Relaxed structures: F-43m GaAs(110) on Pnma LaGaO3(100)

2 cells of GaAs(110) on 1 of LaGaO3(100), with [001] along [001]; the film is strained by −2.5% and −2.7% in the plane and +1.6% along its normal. The learned potential PET-MAD placed the film on the substrate, for up to three pairs of terminations. DFT then relaxed up to 6 Å on each side of the interface, with the rest of the substrate held and the rest of the film rigid, and the same atoms of each slab alone.

The strained slab of F-43m GaAs(110) alone (24 As and 24 Ga atoms), relaxed in r2SCAN+rVV10:
48
Lattice="5.5103 0 0 0 7.7711 0 0 0 36" pbc="T T F"
As 1.617 1.956 6.563
As 1.617 5.841 6.563
Ga 2.819 0.013 7.266
Ga 2.82 3.898 7.265
Ga 0.501 1.957 8.767
Ga 0.501 5.843 8.767
As 4.58 0.014 8.898
As 4.58 3.9 8.898
Ga 3.218 0.016 10.924
As 1.794 1.959 10.869
Ga 3.218 3.901 10.924
As 1.794 5.844 10.869
As 4.577 0.017 12.928
Ga 0.478 1.959 12.928
As 4.577 3.903 12.928
Ga 0.478 5.845 12.928
Ga 3.233 0.016 14.957
As 1.821 1.96 14.957
Ga 3.233 3.902 14.957
As 1.821 5.846 14.957
As 4.577 0.017 16.986
Ga 0.478 1.959 16.986
As 4.577 3.903 16.986
Ga 0.478 5.845 16.986
Ga 3.233 0.016 19.015
As 1.821 1.96 19.015
Ga 3.233 3.902 19.015
As 1.821 5.846 19.015
As 4.577 0.017 21.044
Ga 0.478 1.959 21.044
As 4.577 3.903 21.044
Ga 0.478 5.845 21.044
Ga 3.233 0.016 23.074
As 1.821 1.96 23.074
Ga 3.233 3.902 23.074
As 1.821 5.846 23.074
As 4.551 0.016 25.122
Ga 0.462 1.958 25.078
As 4.551 3.901 25.122
Ga 0.462 5.844 25.078
As 1.824 1.955 27.1
As 1.824 5.841 27.1
Ga 3.251 0.013 27.226
Ga 3.251 3.898 27.226
Ga 0.061 1.952 28.733
Ga 0.061 5.838 28.733
As 4.368 0.009 29.428
As 4.368 3.895 29.428

The interface (24 As, 38 Ga, 14 La and 42 O atoms), relaxed in r2SCAN+rVV10:
118
Lattice="5.5103 0 0 0 7.7711 0 0 0 57.6" pbc="T T F"
O 4.745 7.749 7.142
O 1.026 3.901 7.188
O 2.537 1.768 8.095
O 2.949 5.832 8.134
Ga 3.117 7.728 8.124
La 0.128 1.846 8.17
Ga 2.582 3.889 8.207
La 0.034 5.755 8.224
O 4.255 3.638 9.152
O 1.3 7.517 9.524
O 4.018 0.18 9.746
O 1.591 4.049 9.836
La 2.779 1.924 10.829
O 0.307 1.94 10.921
Ga 0.008 3.883 10.95
O 5.134 5.769 10.867
Ga 5.49 7.729 10.939
La 2.716 5.895 10.983
O 3.98 3.593 12.122
O 4.046 0.281 12.27
O 1.233 4.173 12.45
O 1.233 7.484 12.45
La 5.482 1.943 13.554
O 3.137 5.828 13.626
Ga 2.755 0 13.676
O 2.374 1.943 13.725
Ga 2.755 3.886 13.676
La 0.028 5.828 13.798
O 4.277 0.287 14.902
O 4.277 3.599 14.902
O 1.522 4.173 15.195
O 1.522 7.484 15.195
La 2.784 1.943 16.299
Ga 0 0 16.421
Ga 0 3.886 16.421
O 5.129 5.828 16.371
O 0.382 1.943 16.471
La 2.727 5.828 16.543
O 3.988 0.287 17.647
O 3.988 3.599 17.647
O 1.233 4.173 17.94
O 1.233 7.484 17.94
La 5.482 1.943 19.045
O 3.137 5.828 19.117
Ga 2.755 0 19.166
O 2.374 1.943 19.216
Ga 2.755 3.886 19.166
La 0.028 5.828 19.288
O 4.366 3.663 20.286
O 4.135 0.254 20.576
O 1.401 7.503 20.556
O 1.569 4.15 20.726
La 2.745 1.931 21.837
Ga 0.039 0.036 21.934
O 0.314 1.965 21.944
Ga 0.013 3.898 21.896
O 5.219 5.871 21.933
La 2.755 5.865 21.968
O 3.872 3.732 22.845
O 1.517 7.653 23.172
O 1.22 4.124 23.531
O 4.31 0.207 23.611
Ga 2.985 3.913 24.51
O 2.547 2.038 24.596
O 2.98 5.866 24.557
Ga 2.67 0.052 24.665
La 0.108 2.031 24.655
La 0.016 5.898 24.699
O 4.613 3.889 25.415
O 1.299 7.728 25.95
As 4.89 1.858 27.755
As 4.9 5.838 27.789
Ga 0.874 7.739 27.854
Ga 0.571 3.844 28.313
As 2.318 7.739 29.843
Ga 3.757 1.879 29.904
As 2.343 3.847 29.941
Ga 3.749 5.823 29.918
As 5.088 1.903 31.943
As 5.089 5.795 31.947
Ga 1.007 7.736 31.917
Ga 0.989 3.848 31.967
Ga 3.752 1.905 33.974
As 2.34 3.848 33.974
Ga 3.752 5.79 33.974
As 2.34 7.734 33.974
As 5.095 1.905 36.003
Ga 0.996 3.847 36.003
As 5.095 5.791 36.003
Ga 0.996 7.733 36.003
Ga 3.752 1.905 38.032
As 2.34 3.848 38.032
Ga 3.752 5.79 38.032
As 2.34 7.734 38.032
As 5.095 1.905 40.061
Ga 0.996 3.847 40.061
As 5.095 5.791 40.061
Ga 0.996 7.733 40.061
Ga 3.752 1.905 42.091
As 2.34 3.848 42.091
Ga 3.752 5.79 42.091
As 2.34 7.734 42.091
As 5.095 1.905 44.12
Ga 0.996 3.847 44.12
As 5.095 5.791 44.12
Ga 0.996 7.733 44.12
Ga 3.736 1.904 46.125
Ga 3.736 5.789 46.125
As 2.315 3.847 46.168
As 2.315 7.732 46.168
As 5.097 1.901 48.146
As 5.097 5.786 48.146
Ga 1.014 3.844 48.272
Ga 1.014 7.729 48.272
Ga 3.335 1.898 49.779
Ga 3.335 5.783 49.779
As 2.132 3.84 50.474
As 2.132 7.726 50.474
